Relaxed structures from a DFT study of these cases:
- a 2-atom Ir cluster on α-cristobalite SiO2(101) with 4.9 Si-CH3 per nm²
- a single Ir adatom on α-cristobalite SiO2(101) with 4.9 Si-CH3 per nm²
- a 3-atom Ir cluster on α-cristobalite SiO2(101) with 4.9 Si-CH3 per nm²
- a 4-atom Ir cluster on α-cristobalite SiO2(101) with 4.9 Si-CH3 per nm²
- a 5-atom Ir cluster on α-cristobalite SiO2(101) with 4.9 Si-CH3 per nm²
- a 6-atom Ir cluster on α-cristobalite SiO2(101) with 4.9 Si-CH3 per nm²

They can include metastable forms and reference structures, such as a clean host or a free molecule. Learned potentials proposed many of the starting structures, and made any amorphous part.

A slab (C8H32IrO56Si32, net moment 3 μB), relaxed in r2SCAN+rVV10 with the first 40 atoms held:
129
Lattice="12.8567 0 0 -2.0524 12.6918 0 0 0 27.8" pbc="T T F"
H 7.08 2.814 2
H 3.353 5.987 2
H -0.375 9.16 2
H 8.755 12.333 2
H 1.73 0.184 2.474
H 10.859 3.357 2.474
H 7.132 6.53 2.474
H 3.405 9.703 2.474
O 5.86 1.102 3.332
O 2.133 4.275 3.332
O 11.262 7.448 3.332
O 7.535 10.621 3.332
Si 6.589 2.542 3.355
Si 2.862 5.715 3.355
Si -0.866 8.888 3.355
Si 8.264 12.061 3.355
Si 2.254 0.294 3.843
O 9.266 0.518 3.774
Si 11.383 3.467 3.843
O 5.539 3.691 3.774
Si 7.656 6.64 3.843
O 1.812 6.864 3.774
Si 3.929 9.813 3.843
O 10.942 10.037 3.774
O 0 2.816 3.898
O 9.129 5.989 3.898
O 5.402 9.162 3.898
O 1.675 12.335 3.898
Si 5.232 0.017 4.345
O 2.383 1.84 4.29
Si 1.505 3.19 4.345
O 11.512 5.013 4.29
Si 10.634 6.363 4.345
O 7.785 8.186 4.29
Si 6.907 9.536 4.345
O 4.058 11.359 4.29
O 7.806 2.577 4.414
O 4.078 5.75 4.414
O 0.351 8.923 4.414
O 9.48 12.096 4.414
Si 9.103 1.72 4.841
Si 5.375 4.893 4.842
Si 1.648 8.066 4.842
Si 10.778 11.239 4.841
O 10.409 2.671 4.866
O 6.681 5.846 4.865
O 2.953 9.019 4.865
O -0.775 12.193 4.867
O 5.276 0.631 5.842
O 1.554 3.808 5.841
O 10.675 6.978 5.842
O 6.95 10.152 5.842
O 8.89 1.123 6.322
O 5.165 4.293 6.322
O 1.436 7.466 6.322
O 10.565 10.643 6.322
Si 4.746 0.362 7.342
Si 1.023 3.537 7.339
Si 10.147 6.709 7.343
Si 6.421 9.882 7.343
O 0.264 2.109 7.352
O 9.396 5.281 7.372
O 5.672 8.454 7.368
O 1.942 11.627 7.37
O 11.003 0.59 7.817
Si 9.537 1.274 7.792
O 3.712 1.528 7.764
O 7.282 3.762 7.819
Si 5.818 4.444 7.791
O -0.014 4.696 7.766
O 3.557 6.935 7.811
Si 2.094 7.616 7.788
O 9.116 7.875 7.768
O -0.171 10.109 7.813
Si -1.635 10.785 7.789
O 5.388 11.046 7.768
O 9.7 2.824 8.227
O 5.974 5.996 8.221
O 2.246 9.168 8.22
O -1.484 12.342 8.22
Si 12.496 0.974 8.317
Si 5.043 7.324 8.348
Si 1.317 10.496 8.35
O 5.961 0.397 8.412
O 2.227 3.556 8.42
Si 8.767 4.154 8.354
O 11.367 6.745 8.407
O 7.639 9.918 8.411
O 8.575 0.521 8.842
O 4.846 3.697 8.839
O 1.127 6.864 8.838
O 10.253 10.042 8.842
Si 3.553 2.717 8.862
Si -0.175 5.897 8.851
Si 8.952 9.069 8.859
Si 5.222 12.24 8.86
C 12.419 1.555 10.083
C 8.681 4.715 10.108
C 4.951 7.888 10.101
C 1.224 11.055 10.104
H 11.608 2.283 10.169
H 7.87 5.437 10.223
H 4.146 8.617 10.209
H 0.413 11.776 10.221
H 0.521 2.03 10.351
H 9.601 5.191 10.448
H 5.873 8.357 10.445
H 2.143 11.531 10.448
C 3.392 2.076 10.578
C -0.352 5.257 10.569
C 8.783 8.435 10.578
C 5.054 11.607 10.579
H 12.225 0.703 10.738
H 2.6 1.334 10.68
H 11.691 4.534 10.658
H 7.976 7.71 10.677
H 4.245 10.884 10.682
H 8.472 3.87 10.768
H 4.729 7.045 10.759
H 1.014 10.207 10.76
H 4.329 1.607 10.886
H 0.58 4.762 10.871
H 9.711 7.946 10.881
H 5.982 11.117 10.882
H 3.173 2.886 11.279
H -0.542 6.061 11.282
H 8.595 9.254 11.275
H 4.869 12.428 11.275
Ir -0.014 2.719 12.508

A slab (C8H32IrO56Si32, net moment 3 μB), relaxed in r2SCAN+rVV10 with the first 40 atoms held:
129
Lattice="12.8567 0 0 -2.0524 12.6918 0 0 0 27.8" pbc="T T F"
H 7.08 2.814 2
H 3.353 5.987 2
H -0.375 9.16 2
H 8.755 12.333 2
H 1.73 0.184 2.474
H 10.859 3.357 2.474
H 7.132 6.53 2.474
H 3.405 9.703 2.474
O 5.86 1.102 3.332
O 2.133 4.275 3.332
O 11.262 7.448 3.332
O 7.535 10.621 3.332
Si 6.589 2.542 3.355
Si 2.862 5.715 3.355
Si -0.866 8.888 3.355
Si 8.264 12.061 3.355
Si 2.254 0.294 3.843
O 9.266 0.518 3.774
Si 11.383 3.467 3.843
O 5.539 3.691 3.774
Si 7.656 6.64 3.843
O 1.812 6.864 3.774
Si 3.929 9.813 3.843
O 10.942 10.037 3.774
O 0 2.816 3.898
O 9.129 5.989 3.898
O 5.402 9.162 3.898
O 1.675 12.335 3.898
Si 5.232 0.017 4.345
O 2.383 1.84 4.29
Si 1.505 3.19 4.345
O 11.512 5.013 4.29
Si 10.634 6.363 4.345
O 7.785 8.186 4.29
Si 6.907 9.536 4.345
O 4.058 11.359 4.29
O 7.806 2.577 4.414
O 4.078 5.75 4.414
O 0.351 8.923 4.414
O 9.48 12.096 4.414
Si 9.103 1.72 4.843
Si 5.375 4.892 4.841
Si 1.648 8.065 4.847
Si 10.777 11.239 4.841
O 10.409 2.673 4.867
O 6.682 5.845 4.867
O 2.954 9.017 4.868
O -0.774 12.192 4.866
O 5.271 0.646 5.837
O 1.565 3.799 5.84
O 10.668 6.986 5.838
O 6.958 10.165 5.837
O 8.89 1.129 6.327
O 5.155 4.294 6.32
O 1.449 7.471 6.342
O 10.563 10.636 6.318
Si 4.734 0.392 7.338
Si 1.028 3.566 7.34
Si 10.139 6.744 7.341
O 5.655 8.477 7.336
Si 6.414 9.902 7.334
O 0.234 2.166 7.411
O 9.403 5.311 7.41
O 1.912 11.665 7.36
O 0.019 4.777 7.702
O 11.002 0.607 7.828
Si 9.538 1.288 7.797
O 3.712 1.568 7.766
O 7.282 3.777 7.8
Si 5.819 4.461 7.782
Si 2.113 7.664 7.802
O 9.115 7.914 7.761
O -0.186 10.123 7.831
Si -1.644 10.816 7.785
O 5.382 11.07 7.755
O 3.562 6.969 7.874
O 9.697 2.842 8.229
O 5.986 6.017 8.192
O 2.237 9.215 8.215
O -1.475 12.376 8.181
O 5.948 0.414 8.409
Si 12.489 0.995 8.36
O 2.232 3.608 8.42
Si 8.759 4.165 8.361
O 11.375 6.804 8.391
Si 5.075 7.353 8.352
O 7.614 9.926 8.423
Si 1.297 10.541 8.355
O 8.565 0.544 8.847
O 4.854 3.729 8.846
Si -0.203 5.915 8.828
O 10.23 10.098 8.843
Si 3.552 2.76 8.863
O 1.123 6.904 8.881
Si 8.947 9.104 8.86
Si 5.213 12.26 8.852
C 12.412 1.488 10.135
C 8.632 4.706 10.12
C 5.099 7.942 10.095
C 1.216 11.116 10.101
H 7.803 5.409 10.227
H 4.314 8.689 10.245
H 0.393 11.825 10.214
H 11.578 2.174 10.3
H 6.052 8.4 10.363
H 2.131 11.611 10.427
H 0.465 1.981 10.479
H 11.611 4.452 10.471
C -0.437 5.186 10.499
H 9.533 5.198 10.487
C 3.379 2.132 10.583
C 8.821 8.454 10.577
C 5.034 11.621 10.568
H 2.582 1.397 10.685
H 8.081 7.662 10.68
H 4.213 10.912 10.67
H 12.245 0.607 10.758
H 8.425 3.848 10.763
H 0.469 4.675 10.832
H 4.9 7.118 10.783
H 1.035 10.265 10.765
H 4.312 1.658 10.897
H 9.791 8.051 10.878
H 5.953 11.117 10.873
Ir 1.871 7.289 11.089
H -0.69 5.942 11.249
H 3.176 2.959 11.267
H 8.565 9.254 11.275
H 4.859 12.445 11.264

A slab (C8H32IrO56Si32, net moment 1 μB), relaxed in r2SCAN+rVV10 with the first 40 atoms held:
129
Lattice="12.8567 0 0 -2.0524 12.6918 0 0 0 27.8" pbc="T T F"
H 7.08 2.814 2
H 3.353 5.987 2
H -0.375 9.16 2
H 8.755 12.333 2
H 1.73 0.184 2.474
H 10.859 3.357 2.474
H 7.132 6.53 2.474
H 3.405 9.703 2.474
O 5.86 1.102 3.332
O 2.133 4.275 3.332
O 11.262 7.448 3.332
O 7.535 10.621 3.332
Si 6.589 2.542 3.355
Si 2.862 5.715 3.355
Si -0.866 8.888 3.355
Si 8.264 12.061 3.355
Si 2.254 0.294 3.843
O 9.266 0.518 3.774
Si 11.383 3.467 3.843
O 5.539 3.691 3.774
Si 7.656 6.64 3.843
O 1.812 6.864 3.774
Si 3.929 9.813 3.843
O 10.942 10.037 3.774
O 0 2.816 3.898
O 9.129 5.989 3.898
O 5.402 9.162 3.898
O 1.675 12.335 3.898
Si 5.232 0.017 4.345
O 2.383 1.84 4.29
Si 1.505 3.19 4.345
O 11.512 5.013 4.29
Si 10.634 6.363 4.345
O 7.785 8.186 4.29
Si 6.907 9.536 4.345
O 4.058 11.359 4.29
O 7.806 2.577 4.414
O 4.078 5.75 4.414
O 0.351 8.923 4.414
O 9.48 12.096 4.414
Si 9.101 1.719 4.832
Si 10.779 11.242 4.845
O 10.408 2.668 4.866
Si 5.387 4.893 4.855
O 6.677 5.862 4.86
Si 1.643 8.06 4.86
O 2.951 9.013 4.867
O -0.772 12.193 4.865
O 1.598 3.827 5.821
O 10.624 7.046 5.797
O 6.922 10.146 5.846
O 5.243 0.616 5.851
O 8.852 1.09 6.292
O 5.316 4.301 6.359
O 1.399 7.481 6.351
O 10.557 10.709 6.351
O 0.197 2.183 7.286
Si 0.978 3.602 7.286
Si 10.093 6.848 7.298
Si 6.33 9.948 7.335
Si 4.697 0.401 7.355
O 9.362 5.416 7.417
O 5.506 8.562 7.399
O 1.908 11.656 7.452
O -0.058 4.807 7.571
Si 9.498 1.313 7.747
O 3.669 1.592 7.734
O 9.063 8.023 7.69
O 5.349 11.176 7.707
O 10.957 0.618 7.811
Si -1.71 10.894 7.843
Si 5.85 4.538 7.877
O 3.452 6.959 7.907
Si 1.971 7.601 7.863
O -0.256 10.21 7.924
O 9.708 2.879 8.06
O 7.331 3.951 8.175
O 5.904 6.112 8.24
Si 12.427 1.089 8.301
O 11.378 6.962 8.267
O 2.098 9.155 8.308
O -1.551 12.452 8.292
O 5.907 0.483 8.431
O 2.146 3.61 8.408
Si 4.938 7.407 8.39
O 7.518 9.973 8.438
Si 1.251 10.537 8.431
Si 8.918 4.246 8.452
O 8.524 0.638 8.84
Si 3.497 2.791 8.824
O 4.785 3.777 8.828
Si -0.347 5.9 8.757
Si 8.864 9.156 8.838
Si 5.186 12.334 8.837
O 1.016 6.793 8.907
O 10.129 10.175 8.868
H 11.485 2.666 9.805
C 12.28 1.9 9.972
C 4.875 7.967 10.146
C 9.431 4.651 10.191
C 1.211 11.106 10.185
H 0.354 2.367 10.293
H 4.043 8.662 10.28
H 0.443 11.873 10.304
Ir 11.544 4.712 10.444
C 3.317 2.14 10.538
H 8.939 5.559 10.543
H 7.921 7.657 10.543
C 8.699 8.421 10.517
H 5.788 8.469 10.466
H 2.159 11.53 10.517
C 5.052 11.655 10.543
H 2.462 1.47 10.639
H 4.266 10.907 10.637
H 11.918 1.24 10.761
H 4.214 1.583 10.819
H 9.111 3.823 10.845
H 4.704 7.112 10.805
H 9.642 7.958 10.816
H 0.957 10.273 10.845
H 5.997 11.185 10.824
H 11.238 6.15 10.872
H 3.196 2.959 11.25
H 1.073 4.421 11.35
H 8.451 9.186 11.257
H 4.85 12.457 11.258
C 0.175 4.806 11.855
H 0.395 5.793 12.258
H -0.089 4.12 12.67

A slab (C8H32IrO56Si32, net moment 3 μB), relaxed in PBEsol with the first 40 atoms held:
129
Lattice="12.8567 0 0 -2.0524 12.6918 0 0 0 27.8" pbc="T T F"
H 7.08 2.814 2
H 3.353 5.987 2
H -0.375 9.16 2
H 8.755 12.333 2
H 1.73 0.184 2.474
H 10.859 3.357 2.474
H 7.132 6.53 2.474
H 3.405 9.703 2.474
O 5.86 1.102 3.332
O 2.133 4.275 3.332
O 11.262 7.448 3.332
O 7.535 10.621 3.332
Si 6.589 2.542 3.355
Si 2.862 5.715 3.355
Si -0.866 8.888 3.355
Si 8.264 12.061 3.355
Si 2.254 0.294 3.843
O 9.266 0.518 3.774
Si 11.383 3.467 3.843
O 5.539 3.691 3.774
Si 7.656 6.64 3.843
O 1.812 6.864 3.774
Si 3.929 9.813 3.843
O 10.942 10.037 3.774
O 0 2.816 3.898
O 9.129 5.989 3.898
O 5.402 9.162 3.898
O 1.675 12.335 3.898
Si 5.232 0.017 4.345
O 2.383 1.84 4.29
Si 1.505 3.19 4.345
O 11.512 5.013 4.29
Si 10.634 6.363 4.345
O 7.785 8.186 4.29
Si 6.907 9.536 4.345
O 4.058 11.359 4.29
O 7.806 2.577 4.414
O 4.078 5.75 4.414
O 0.351 8.923 4.414
O 9.48 12.096 4.414
Si 9.106 1.72 4.854
O 10.414 2.675 4.88
Si 5.379 4.892 4.853
O 6.687 5.847 4.88
Si 1.651 8.064 4.857
O 2.959 9.018 4.882
Si 10.78 11.239 4.853
O -0.769 12.194 4.88
O 5.271 0.632 5.851
O 1.557 3.792 5.853
O 10.669 6.974 5.852
O 6.954 10.153 5.851
O 8.894 1.136 6.348
O 5.16 4.304 6.343
O 10.566 10.645 6.342
O 1.443 7.473 6.359
Si 4.739 0.383 7.362
O 0.235 2.157 7.447
Si 1.034 3.557 7.366
Si 10.149 6.737 7.366
O 5.655 8.464 7.377
Si 6.415 9.893 7.357
O 1.908 11.658 7.402
O 9.412 5.302 7.455
O 0.024 4.773 7.74
Si 9.541 1.287 7.828
O 3.713 1.566 7.783
O 7.289 3.77 7.835
Si 5.823 4.462 7.815
Si 2.122 7.665 7.82
O 9.119 7.91 7.786
Si -1.642 10.817 7.819
O 5.378 11.065 7.776
O 11.005 0.595 7.865
O 3.564 6.945 7.877
O -0.184 10.111 7.866
O 2.258 9.215 8.246
O -1.464 12.374 8.243
O 9.708 2.839 8.285
O 5.997 6.015 8.255
O 5.953 0.417 8.441
Si 12.489 0.995 8.415
O 2.241 3.609 8.449
Si 8.761 4.163 8.418
O 11.388 6.812 8.423
Si 5.063 7.346 8.402
Si 1.298 10.534 8.409
O 7.614 9.93 8.454
O 8.57 0.538 8.885
Si 3.558 2.748 8.898
O 4.864 3.722 8.887
Si -0.198 5.908 8.877
O 1.139 6.904 8.92
Si 8.946 9.096 8.897
O 10.232 10.095 8.884
Si 5.216 12.249 8.888
C 12.408 1.497 10.19
C 8.629 4.697 10.181
C 5.026 7.921 10.153
C 1.223 11.066 10.171
H 11.612 2.244 10.338
H 7.82 5.437 10.279
H 4.269 8.713 10.275
H 0.407 11.793 10.305
H 5.997 8.322 10.478
H 2.159 11.533 10.51
H 0.496 1.927 10.552
C 3.379 2.121 10.622
H 11.601 4.516 10.596
C -0.409 5.223 10.573
H 9.554 5.151 10.565
C 8.798 8.456 10.62
C 5.038 11.617 10.611
H 2.567 1.387 10.722
H 8.034 7.671 10.72
H 4.194 10.922 10.719
H 12.165 0.619 10.81
H 8.377 3.834 10.816
H 4.737 7.091 10.823
H 1.03 10.182 10.807
H 4.315 1.634 10.937
H 0.499 4.685 10.888
H 9.767 8.033 10.93
H 5.956 11.088 10.911
Ir 1.857 7.235 11.076
H 3.183 2.96 11.308
H -0.608 6.02 11.314
H 8.551 9.273 11.317
H 4.888 12.455 11.309

A slab (C8H32IrO56Si32, net moment 3 μB), relaxed in rev-vdW-DF2 with the first 40 atoms held:
129
Lattice="12.8567 0 0 -2.0524 12.6918 0 0 0 27.8" pbc="T T F"
H 7.08 2.814 2
H 3.353 5.987 2
H -0.375 9.16 2
H 8.755 12.333 2
H 1.73 0.184 2.474
H 10.859 3.357 2.474
H 7.132 6.53 2.474
H 3.405 9.703 2.474
O 5.86 1.102 3.332
O 2.133 4.275 3.332
O 11.262 7.448 3.332
O 7.535 10.621 3.332
Si 6.589 2.542 3.355
Si 2.862 5.715 3.355
Si -0.866 8.888 3.355
Si 8.264 12.061 3.355
Si 2.254 0.294 3.843
O 9.266 0.518 3.774
Si 11.383 3.467 3.843
O 5.539 3.691 3.774
Si 7.656 6.64 3.843
O 1.812 6.864 3.774
Si 3.929 9.813 3.843
O 10.942 10.037 3.774
O 0 2.816 3.898
O 9.129 5.989 3.898
O 5.402 9.162 3.898
O 1.675 12.335 3.898
Si 5.232 0.017 4.345
O 2.383 1.84 4.29
Si 1.505 3.19 4.345
O 11.512 5.013 4.29
Si 10.634 6.363 4.345
O 7.785 8.186 4.29
Si 6.907 9.536 4.345
O 4.058 11.359 4.29
O 7.806 2.577 4.414
O 4.078 5.75 4.414
O 0.351 8.923 4.414
O 9.48 12.096 4.414
Si 9.104 1.716 4.86
O 10.416 2.674 4.891
Si 5.376 4.889 4.858
O 6.689 5.846 4.891
Si 1.648 8.06 4.865
O 2.961 9.017 4.892
Si 10.778 11.236 4.858
O -0.767 12.193 4.891
O 6.961 10.17 5.849
O 5.272 0.646 5.851
O 1.567 3.803 5.853
O 10.67 6.988 5.851
O 8.88 1.115 6.349
O 5.144 4.281 6.342
O 10.555 10.621 6.34
O 1.438 7.457 6.366
Si 4.73 0.392 7.361
O 0.236 2.151 7.435
Si 1.024 3.565 7.361
O 9.403 5.301 7.439
Si 10.135 6.744 7.362
O 5.656 8.465 7.355
Si 6.41 9.903 7.353
O 1.914 11.651 7.39
O -0.005 4.775 7.72
O 11.012 0.563 7.84
Si 9.549 1.268 7.822
O 3.691 1.568 7.785
O 7.291 3.733 7.812
Si 5.828 4.441 7.806
Si 2.12 7.639 7.831
O 9.093 7.915 7.779
O -0.175 10.078 7.846
Si -1.633 10.795 7.811
O 5.359 11.069 7.774
O 3.57 6.923 7.887
O 6.024 6.003 8.222
O -1.438 12.36 8.214
O 9.732 2.828 8.262
O 2.271 9.195 8.256
Si 12.498 0.973 8.394
Si 8.765 4.143 8.397
O 11.369 6.823 8.431
Si 5.084 7.333 8.381
Si 1.306 10.519 8.394
O 5.942 0.432 8.451
O 2.224 3.625 8.46
O 7.604 9.942 8.464
O 8.574 0.535 8.893
Si 3.545 2.756 8.904
O 4.862 3.723 8.893
Si -0.217 5.904 8.872
O 1.133 6.884 8.936
Si 8.939 9.1 8.901
O 10.238 10.09 8.89
Si 5.206 12.256 8.893
C 5.079 7.908 10.139
C 12.394 1.447 10.182
C 8.606 4.662 10.17
C 1.2 11.071 10.156
H 11.577 2.165 10.339
H 7.778 5.379 10.274
H 4.308 8.681 10.281
H 0.376 11.789 10.272
H 6.044 8.332 10.446
H 11.568 4.433 10.521
C -0.466 5.162 10.546
H 2.123 11.548 10.511
H 0.465 1.895 10.562
C 3.374 2.124 10.633
H 9.513 5.132 10.57
C 8.815 8.444 10.627
C 5.03 11.615 10.62
H 2.58 1.373 10.733
H 8.078 7.638 10.727
H 4.203 10.901 10.724
H 12.174 0.55 10.782
H 8.37 3.783 10.79
H 4.834 7.068 10.807
H 1 10.196 10.797
H 4.321 1.66 10.949
H 0.444 4.636 10.873
H 9.797 8.048 10.929
H 5.958 11.107 10.923
Ir 1.882 7.223 11.191
H 3.158 2.957 11.319
H -0.709 5.928 11.3
H 8.548 9.248 11.33
H 4.857 12.447 11.318

A slab (C8H32Ir2O56Si32, net moment 4 μB), relaxed in r2SCAN+rVV10 with the first 40 atoms held:
130
Lattice="12.8567 0 0 -2.0524 12.6918 0 0 0 27.8" pbc="T T F"
H 7.08 2.814 2
H 3.353 5.987 2
H -0.375 9.16 2
H 8.755 12.333 2
H 1.73 0.184 2.474
H 10.859 3.357 2.474
H 7.132 6.53 2.474
H 3.405 9.703 2.474
O 5.86 1.102 3.332
O 2.133 4.275 3.332
O 11.262 7.448 3.332
O 7.535 10.621 3.332
Si 6.589 2.542 3.355
Si 2.862 5.715 3.355
Si -0.866 8.888 3.355
Si 8.264 12.061 3.355
Si 2.254 0.294 3.843
O 9.266 0.518 3.774
Si 11.383 3.467 3.843
O 5.539 3.691 3.774
Si 7.656 6.64 3.843
O 1.812 6.864 3.774
Si 3.929 9.813 3.843
O 10.942 10.037 3.774
O 0 2.816 3.898
O 9.129 5.989 3.898
O 5.402 9.162 3.898
O 1.675 12.335 3.898
Si 5.232 0.017 4.345
O 2.383 1.84 4.29
Si 1.505 3.19 4.345
O 11.512 5.013 4.29
Si 10.634 6.363 4.345
O 7.785 8.186 4.29
Si 6.907 9.536 4.345
O 4.058 11.359 4.29
O 7.806 2.577 4.414
O 4.078 5.75 4.414
O 0.351 8.923 4.414
O 9.48 12.096 4.414
Si 9.104 1.721 4.839
Si 5.375 4.894 4.843
Si 1.648 8.066 4.841
Si 10.778 11.239 4.846
O 10.408 2.674 4.866
O 6.68 5.846 4.865
O 2.953 9.02 4.865
O -0.772 12.19 4.864
O 5.272 0.628 5.845
O 1.544 3.819 5.837
O 10.681 6.967 5.842
O 6.951 10.154 5.842
O 8.897 1.113 6.317
O 5.163 4.3 6.325
O 1.438 7.464 6.319
O 10.563 10.657 6.333
Si 4.716 0.362 7.334
O 0.259 2.104 7.325
Si 1 3.538 7.331
Si 10.132 6.723 7.339
O 5.648 8.449 7.343
Si 6.412 9.868 7.335
O 9.351 5.311 7.389
O 1.907 11.63 7.361
O 9.12 7.918 7.72
O 11.006 0.599 7.843
Si 9.551 1.286 7.782
O 3.698 1.534 7.76
O 7.263 3.761 7.84
Si 5.803 4.449 7.799
O -0.037 4.694 7.771
O 3.54 6.94 7.841
Si 2.076 7.619 7.793
Si -1.661 10.806 7.812
O 5.37 11.036 7.757
O -0.201 10.112 7.851
O 9.692 2.839 8.198
O 5.958 6 8.239
O 2.225 9.174 8.219
O -1.49 12.356 8.247
Si 5.033 7.332 8.349
O 5.928 0.381 8.418
Si 12.5 1.004 8.352
O 2.21 3.568 8.409
Si 8.753 4.158 8.36
O 11.34 6.742 8.416
O 7.601 9.899 8.43
Si 1.294 10.5 8.353
O 8.558 0.537 8.821
O 4.825 3.701 8.842
O 1.101 6.87 8.835
Si 5.215 12.254 8.808
Si 3.527 2.728 8.852
Si -0.198 5.896 8.857
Si 8.937 9.066 8.86
O 10.216 10.066 8.857
C 12.445 1.655 10.072
C 8.692 4.664 10.133
C 4.97 7.943 10.089
C 1.245 11.072 10.108
H 11.594 2.333 10.174
H 4.225 8.738 10.167
H 0.489 2.207 10.342
H 7.796 5.257 10.328
H 0.355 11.684 10.27
H 9.555 5.26 10.433
H 5.928 8.337 10.434
H 2.112 11.677 10.379
H 8.037 7.525 10.545
C 8.78 8.323 10.532
H 2.564 1.331 10.647
C 3.354 2.078 10.566
C -0.367 5.285 10.584
C 5.127 11.634 10.56
H 11.686 4.559 10.698
H 5.902 10.815 10.669
H 12.297 0.843 10.794
H 8.652 3.778 10.771
H 4.672 7.139 10.764
H 9.74 7.891 10.827
H 1.194 10.217 10.787
H 4.292 1.615 10.881
H 0.563 4.808 10.902
H 4.205 11.149 10.879
H 3.131 2.888 11.265
H -0.561 6.12 11.261
H 8.501 9.076 11.276
H 5.29 12.483 11.257
Ir 7.342 11.757 11.656
Ir 9.384 11.652 12.519

A slab (C8H32Ir2O56Si32, net moment 4 μB), relaxed in r2SCAN+rVV10 with the first 40 atoms held:
130
Lattice="12.8567 0 0 -2.0524 12.6918 0 0 0 27.8" pbc="T T F"
H 7.08 2.814 2
H 3.353 5.987 2
H -0.375 9.16 2
H 8.755 12.333 2
H 1.73 0.184 2.474
H 10.859 3.357 2.474
H 7.132 6.53 2.474
H 3.405 9.703 2.474
O 5.86 1.102 3.332
O 2.133 4.275 3.332
O 11.262 7.448 3.332
O 7.535 10.621 3.332
Si 6.589 2.542 3.355
Si 2.862 5.715 3.355
Si -0.866 8.888 3.355
Si 8.264 12.061 3.355
Si 2.254 0.294 3.843
O 9.266 0.518 3.774
Si 11.383 3.467 3.843
O 5.539 3.691 3.774
Si 7.656 6.64 3.843
O 1.812 6.864 3.774
Si 3.929 9.813 3.843
O 10.942 10.037 3.774
O 0 2.816 3.898
O 9.129 5.989 3.898
O 5.402 9.162 3.898
O 1.675 12.335 3.898
Si 5.232 0.017 4.345
O 2.383 1.84 4.29
Si 1.505 3.19 4.345
O 11.512 5.013 4.29
Si 10.634 6.363 4.345
O 7.785 8.186 4.29
Si 6.907 9.536 4.345
O 4.058 11.359 4.29
O 7.806 2.577 4.414
O 4.078 5.75 4.414
O 0.351 8.923 4.414
O 9.48 12.096 4.414
Si 9.103 1.72 4.845
Si 5.375 4.894 4.84
Si 1.648 8.066 4.843
Si 10.778 11.238 4.84
O 10.409 2.669 4.867
O 6.679 5.847 4.864
O 2.953 9.02 4.864
O -0.774 12.191 4.865
O 5.267 0.638 5.838
O 1.553 3.811 5.839
O 10.675 7 5.833
O 6.97 10.139 5.841
O 8.902 1.134 6.344
O 5.166 4.289 6.316
O 1.436 7.478 6.326
O 10.557 10.639 6.317
Si 4.736 0.406 7.342
Si 1.008 3.558 7.338
O 9.365 5.322 7.334
Si 10.134 6.742 7.332
Si 6.435 9.925 7.344
O 0.242 2.138 7.354
O 5.616 8.542 7.437
O 1.949 11.667 7.42
O -0.018 4.734 7.746
O 5.456 11.167 7.685
Si 9.57 1.34 7.796
O 3.721 1.585 7.757
O 7.268 3.79 7.838
Si 5.81 4.482 7.783
O 3.543 6.958 7.831
Si 2.079 7.638 7.798
O 9.112 7.915 7.766
O -0.169 10.131 7.795
Si -1.634 10.808 7.778
O 11.008 0.632 7.885
O 9.689 2.887 8.223
O 5.98 6.047 8.159
O 2.242 9.193 8.224
O -1.475 12.365 8.182
O 5.973 0.467 8.393
Si 12.525 1.008 8.367
O 2.209 3.585 8.424
Si 8.751 4.221 8.354
O 11.346 6.759 8.405
Si 5.028 7.348 8.366
O 7.641 9.96 8.42
Si 1.305 10.515 8.365
O 4.822 3.773 8.841
O 1.101 6.897 8.845
O 10.261 10.073 8.842
Si 5.197 12.272 8.832
O 8.566 0.602 8.894
Si 3.547 2.769 8.861
Si -0.193 5.914 8.852
Si 8.958 9.106 8.864
C 12.55 1.563 10.118
C 8.678 4.844 10.081
C 1.177 11.043 10.126
H 7.852 5.553 10.17
C 4.953 7.805 10.151
H 0.367 11.767 10.234
H 11.755 2.289 10.304
H 4.096 8.452 10.341
H 0.644 2.026 10.386
H 9.593 5.352 10.387
H 4.221 10.712 10.408
H 5.848 8.325 10.495
H 2.089 11.504 10.506
C 4.972 11.502 10.484
C 3.43 2.114 10.576
C -0.375 5.264 10.563
C 8.786 8.493 10.589
H 2.694 1.317 10.678
H 11.667 4.546 10.658
H 7.973 7.778 10.707
H 12.369 0.724 10.793
H 8.501 4.019 10.779
H 4.829 6.904 10.757
H 0.94 10.184 10.758
H 5.902 11.046 10.832
H 4.403 1.716 10.872
H 0.548 4.765 10.868
H 9.71 8.002 10.9
Ir 9.04 1.274 10.967
H 4.646 12.22 11.24
H 3.172 2.909 11.279
H -0.559 6.08 11.265
H 8.609 9.331 11.268
Ir 9.555 1.931 13.013
